Relaxed structures: R-3m Ti5Al2C3(0001) on P63/mmc C(0001)

12 cells of Ti5Al2C3(0001) on 19 of C(0001), with [10-10] along [7-810]; the film is strained by +1.0% and +1.0% in the plane and −0.5% along its normal. The learned potential PET-MAD placed the film on the substrate, for up to three pairs of terminations. DFT then relaxed up to 6 Å on each side of the interface, with the rest of the substrate held and the rest of the film rigid, and the same atoms of each slab alone.

The interface (24 Al, 188 C and 60 Ti atoms), relaxed in r2SCAN+rVV10:
272
Lattice="-1.228 -10.6348 0 8.596 -6.3809 0 0 0 40.32" pbc="T T F"
C 7.349 -15.602 7.077
C 6.121 -14.893 7.077
C 3.665 -13.475 7.077
C 6.121 -13.475 7.077
C 2.437 -12.766 7.077
C 4.893 -12.766 7.077
C 7.349 -12.766 7.077
C -0.019 -11.348 7.077
C 2.437 -11.348 7.077
C 4.893 -11.348 7.077
C 7.349 -11.348 7.077
C 1.209 -10.639 7.077
C 3.665 -10.639 7.077
C 6.121 -10.639 7.077
C 1.209 -9.221 7.077
C 3.665 -9.221 7.077
C 6.121 -9.221 7.077
C -0.019 -8.512 7.077
C 2.437 -8.512 7.077
C 4.893 -8.512 7.077
C 7.349 -8.512 7.077
C -0.019 -7.094 7.077
C 2.437 -7.094 7.077
C 4.893 -7.094 7.077
C 7.349 -7.094 7.077
C 1.209 -6.386 7.077
C 3.665 -6.386 7.077
C 6.121 -6.386 7.077
C 8.577 -6.386 7.077
C 1.209 -4.967 7.077
C 3.665 -4.967 7.077
C 6.121 -4.967 7.077
C -0.019 -4.259 7.077
C 2.437 -4.259 7.077
C 4.893 -4.259 7.077
C -0.019 -2.84 7.077
C 2.437 -2.84 7.077
C 1.209 -2.132 7.077
C 6.134 -14.891 10.58
C 4.906 -14.182 10.58
C 7.362 -14.182 10.58
C 2.45 -12.764 10.58
C 4.906 -12.764 10.58
C 7.362 -12.764 10.58
C 1.222 -12.055 10.58
C 3.678 -12.055 10.58
C 6.134 -12.055 10.58
C 1.222 -10.637 10.58
C 3.678 -10.637 10.58
C 6.134 -10.637 10.58
C -0.006 -9.928 10.58
C 2.45 -9.928 10.58
C 4.906 -9.928 10.58
C 7.362 -9.928 10.58
C -0.006 -8.51 10.58
C 2.45 -8.51 10.58
C 4.906 -8.51 10.58
C 7.362 -8.51 10.58
C 1.222 -7.801 10.58
C 3.678 -7.801 10.58
C 6.134 -7.801 10.58
C 1.222 -6.383 10.58
C 3.678 -6.383 10.58
C 6.134 -6.383 10.58
C 8.59 -6.383 10.58
C -0.006 -5.674 10.58
C 2.45 -5.674 10.58
C 4.906 -5.674 10.58
C 7.362 -5.674 10.58
C -0.006 -4.256 10.58
C 2.45 -4.256 10.58
C 4.906 -4.256 10.58
C 1.222 -3.547 10.58
C 3.678 -3.547 10.58
C 1.222 -2.129 10.58
C -0.006 -1.42 10.58
C 7.327 -16.962 13.922
C 7.335 -15.546 13.923
C 6.106 -14.835 13.92
C 3.649 -13.418 13.92
C 6.105 -13.418 13.92
C 2.419 -12.71 13.919
C 4.876 -12.708 13.917
C 7.333 -12.709 13.921
C -0.041 -11.293 13.921
C 2.419 -11.293 13.921
C 4.877 -11.292 13.919
C 7.33 -11.292 13.924
C 1.188 -10.584 13.924
C 3.647 -10.583 13.918
C 6.102 -10.579 13.92
C 1.193 -9.167 13.922
C 3.645 -9.167 13.92
C 6.098 -9.163 13.919
C -0.034 -8.454 13.925
C 2.418 -8.453 13.921
C 4.87 -8.451 13.917
C 7.326 -8.454 13.918
C -0.034 -7.038 13.925
C 2.421 -7.037 13.919
C 4.875 -7.034 13.919
C 7.329 -7.038 13.923
C 1.192 -6.326 13.923
C 3.646 -6.324 13.918
C 6.102 -6.323 13.919
C 1.189 -4.91 13.923
C 3.646 -4.908 13.919
C 6.106 -4.907 13.918
C -0.04 -4.199 13.921
C 2.416 -4.2 13.92
C 4.875 -4.2 13.918
C -0.041 -2.783 13.922
C 2.418 -2.784 13.918
C 1.188 -2.075 13.922
C 1.255 -12.099 17.129
C 3.712 -12.107 17.136
C 2.491 -9.974 17.125
C 6.148 -14.935 17.203
C 4.932 -14.232 17.2
C 2.484 -12.81 17.211
C 4.93 -12.805 17.203
C 7.393 -12.81 17.226
C 1.261 -10.682 17.205
C 3.715 -10.684 17.204
C 6.179 -10.676 17.204
C 0.026 -9.964 17.161
C 4.957 -9.98 17.188
C 0.023 -8.559 17.199
C 2.494 -8.568 17.198
C 4.956 -8.562 17.222
C 7.415 -8.541 17.207
C 1.259 -7.852 17.227
C 3.729 -7.856 17.176
C 6.181 -7.846 17.23
C 3.724 -6.452 17.208
C 1.264 -6.443 17.215
C 4.939 -5.734 17.222
C 7.39 -5.711 17.218
C 0.044 -4.301 17.223
C 2.496 -4.312 17.199
C 4.936 -4.311 17.243
C 1.264 -3.593 17.248
C 3.709 -3.605 17.176
C 1.269 -2.168 17.196
C 0.032 -1.455 17.184
C 0.031 -0.037 17.234
C 7.388 -14.228 17.29
C 6.17 -12.101 17.269
C 7.41 -9.97 17.304
C 6.172 -6.428 17.259
C 0.033 -5.723 17.35
C 2.49 -5.731 17.281
Ti 5.19 -15.373 19.305
Ti 7.666 -7.564 19.326
Ti 4.601 -7.24 19.3
Ti 7.059 -12.904 19.409
Ti 3.967 -12.538 19.365
Ti 0.905 -12.183 19.367
Ti 5.832 -10.079 19.377
Ti 2.749 -9.718 19.363
Ti -0.314 -9.326 19.368
Ti 1.525 -6.856 19.394
Ti 3.333 -4.396 19.357
Ti 0.267 -4.038 19.41
C 6.649 -16.432 20.394
C 5.406 -13.61 20.41
C 2.322 -13.248 20.425
C 4.176 -10.784 20.432
C 1.116 -10.409 20.432
C 6.021 -8.303 20.394
C 2.958 -7.936 20.407
C -0.101 -7.575 20.446
C 4.782 -5.447 20.38
C 1.712 -5.088 20.442
C 0.486 -2.252 20.416
C 7.242 -11.134 20.45
Ti 6.83 -14.679 21.716
Ti 3.767 -14.318 21.705
Ti 5.602 -11.835 21.728
Ti 2.539 -11.479 21.721
Ti -0.53 -11.12 21.71
Ti 7.449 -9.338 21.722
Ti 4.383 -8.995 21.707
Ti 1.319 -8.647 21.722
Ti 6.222 -6.514 21.686
Ti 3.167 -6.166 21.71
Ti 0.087 -5.809 21.742
Ti 1.929 -3.321 21.723
C 5.2 -15.381 22.989
C 7.042 -12.9 22.995
C 3.972 -12.545 22.991
C 0.903 -12.186 22.994
C 5.813 -10.06 22.993
C 2.748 -9.707 22.995
C -0.325 -9.352 22.993
C 7.654 -7.576 22.992
C 4.59 -7.223 22.99
C 1.522 -6.871 22.995
C 3.362 -4.389 22.991
C 0.288 -4.031 22.996
Ti 6.631 -16.443 24.066
Ti 5.403 -13.607 24.066
Ti 2.333 -13.252 24.066
Ti 7.245 -11.125 24.066
Ti 4.175 -10.771 24.066
Ti 1.105 -10.416 24.066
Ti 6.017 -8.289 24.066
Ti 2.947 -7.935 24.066
Ti -0.123 -7.58 24.066
Ti 4.789 -5.453 24.066
Ti 1.719 -5.099 24.066
Ti 0.491 -2.263 24.066
Al 6.837 -14.674 26.342
Al 3.767 -14.32 26.342
Al 5.609 -11.838 26.342
Al 2.539 -11.484 26.342
Al -0.531 -11.129 26.342
Al 7.451 -9.357 26.342
Al 4.381 -9.002 26.342
Al 1.311 -8.648 26.342
Al 6.223 -6.521 26.342
Al 3.153 -6.167 26.342
Al 0.083 -5.812 26.342
Al 1.925 -3.331 26.342
Ti 6.632 -16.451 28.583
Ti 5.404 -13.615 28.583
Ti 2.334 -13.26 28.583
Ti 7.246 -11.133 28.583
Ti 4.176 -10.779 28.583
Ti 1.106 -10.424 28.583
Ti 6.018 -8.297 28.583
Ti 2.948 -7.943 28.583
Ti -0.122 -7.588 28.583
Ti 4.79 -5.461 28.583
Ti 1.72 -5.107 28.583
Ti 0.492 -2.271 28.583
C 5.199 -15.387 29.719
C 7.041 -12.906 29.719
C 3.971 -12.552 29.719
C 0.901 -12.197 29.719
C 5.813 -10.07 29.719
C 2.743 -9.716 29.719
C -0.327 -9.361 29.719
C 7.655 -7.589 29.719
C 4.585 -7.234 29.719
C 1.515 -6.88 29.719
C 3.357 -4.398 29.719
C 0.287 -4.044 29.719
Ti 6.837 -14.678 30.87
Ti 3.767 -14.323 30.87
Ti 5.609 -11.842 30.87
Ti 2.539 -11.488 30.87
Ti -0.531 -11.133 30.87
Ti 7.451 -9.361 30.87
Ti 4.381 -9.006 30.87
Ti 1.311 -8.652 30.87
Ti 6.223 -6.525 30.87
Ti 3.153 -6.17 30.87
Ti 0.083 -5.816 30.87
Ti 1.925 -3.334 30.87
Al 6.639 -16.455 33.09
Al 5.411 -13.619 33.09
Al 2.341 -13.265 33.09
Al 7.253 -11.138 33.09
Al 4.183 -10.783 33.09
Al 1.113 -10.429 33.09
Al 6.025 -8.302 33.09
Al 2.955 -7.947 33.09
Al -0.115 -7.593 33.09
Al 4.797 -5.466 33.09
Al 1.727 -5.112 33.09
Al 0.499 -2.276 33.09

The strained slab of R-3m Ti5Al2C3(0001) alone (24 Al, 36 C and 60 Ti atoms), relaxed in r2SCAN+rVV10:
120
Lattice="-1.228 -10.6348 0 8.596 -6.3809 0 0 0 26.88" pbc="T T F"
Ti 5.208 -15.359 6.591
Ti 7.05 -12.877 6.591
Ti 3.98 -12.523 6.591
Ti 0.91 -12.168 6.591
Ti 5.822 -10.041 6.591
Ti 2.752 -9.687 6.591
Ti -0.318 -9.332 6.591
Ti 7.664 -7.56 6.591
Ti 4.594 -7.206 6.591
Ti 1.524 -6.851 6.591
Ti 3.366 -4.37 6.591
Ti 0.296 -4.015 6.591
C 6.636 -16.424 7.591
C 5.408 -13.588 7.591
C 2.338 -13.234 7.591
C 7.25 -11.107 7.591
C 4.18 -10.752 7.591
C 1.11 -10.398 7.591
C 6.022 -8.271 7.591
C 2.952 -7.916 7.591
C -0.118 -7.562 7.591
C 4.794 -5.435 7.591
C 1.724 -5.08 7.591
C 0.496 -2.244 7.591
Ti 6.841 -14.652 8.922
Ti 3.771 -14.297 8.922
Ti 5.613 -11.816 8.922
Ti 2.543 -11.462 8.922
Ti -0.527 -11.107 8.922
Ti 7.455 -9.335 8.922
Ti 4.385 -8.98 8.922
Ti 1.315 -8.626 8.922
Ti 6.227 -6.499 8.922
Ti 3.157 -6.144 8.922
Ti 0.087 -5.79 8.922
Ti 1.929 -3.308 8.922
C 5.205 -15.36 10.195
C 7.047 -12.879 10.195
C 3.977 -12.524 10.195
C 0.907 -12.169 10.195
C 5.819 -10.043 10.195
C 2.749 -9.688 10.195
C -0.321 -9.334 10.195
C 7.661 -7.561 10.195
C 4.591 -7.207 10.195
C 1.521 -6.852 10.195
C 3.363 -4.371 10.195
C 0.293 -4.016 10.195
Ti 6.634 -16.425 11.26
Ti 5.407 -13.589 11.26
Ti 2.337 -13.234 11.26
Ti 7.249 -11.107 11.26
Ti 4.178 -10.753 11.26
Ti 1.109 -10.398 11.26
Ti 6.021 -8.271 11.26
Ti 2.95 -7.917 11.26
Ti -0.12 -7.562 11.26
Ti 4.793 -5.436 11.26
Ti 1.722 -5.081 11.26
Ti 0.494 -2.245 11.26
Al 6.84 -14.656 13.536
Al 3.77 -14.302 13.536
Al 5.612 -11.821 13.536
Al 2.542 -11.466 13.536
Al -0.528 -11.112 13.536
Al 7.454 -9.339 13.536
Al 4.384 -8.985 13.536
Al 1.314 -8.63 13.536
Al 6.226 -6.503 13.536
Al 3.156 -6.149 13.536
Al 0.086 -5.794 13.536
Al 1.928 -3.313 13.536
Ti 6.636 -16.433 15.777
Ti 5.408 -13.597 15.777
Ti 2.338 -13.242 15.777
Ti 7.25 -11.116 15.777
Ti 4.18 -10.761 15.777
Ti 1.11 -10.406 15.777
Ti 6.022 -8.28 15.777
Ti 2.952 -7.925 15.777
Ti -0.118 -7.571 15.777
Ti 4.794 -5.444 15.777
Ti 1.724 -5.089 15.777
Ti 0.496 -2.253 15.777
C 5.202 -15.37 16.914
C 7.044 -12.888 16.914
C 3.974 -12.534 16.914
C 0.904 -12.179 16.914
C 5.816 -10.052 16.914
C 2.746 -9.698 16.914
C -0.324 -9.343 16.914
C 7.658 -7.571 16.914
C 4.588 -7.216 16.914
C 1.518 -6.862 16.914
C 3.36 -4.38 16.914
C 0.29 -4.026 16.914
Ti 6.84 -14.66 18.065
Ti 3.77 -14.306 18.065
Ti 5.612 -11.824 18.065
Ti 2.542 -11.47 18.065
Ti -0.528 -11.115 18.065
Ti 7.455 -9.343 18.065
Ti 4.385 -8.988 18.065
Ti 1.315 -8.634 18.065
Ti 6.227 -6.507 18.065
Ti 3.156 -6.152 18.065
Ti 0.086 -5.798 18.065
Ti 1.929 -3.317 18.065
Al 6.642 -16.438 20.284
Al 5.414 -13.602 20.284
Al 2.344 -13.247 20.284
Al 7.256 -11.12 20.284
Al 4.186 -10.766 20.284
Al 1.116 -10.411 20.284
Al 6.028 -8.284 20.284
Al 2.958 -7.93 20.284
Al -0.112 -7.575 20.284
Al 4.8 -5.448 20.284
Al 1.73 -5.094 20.284
Al 0.502 -2.258 20.284
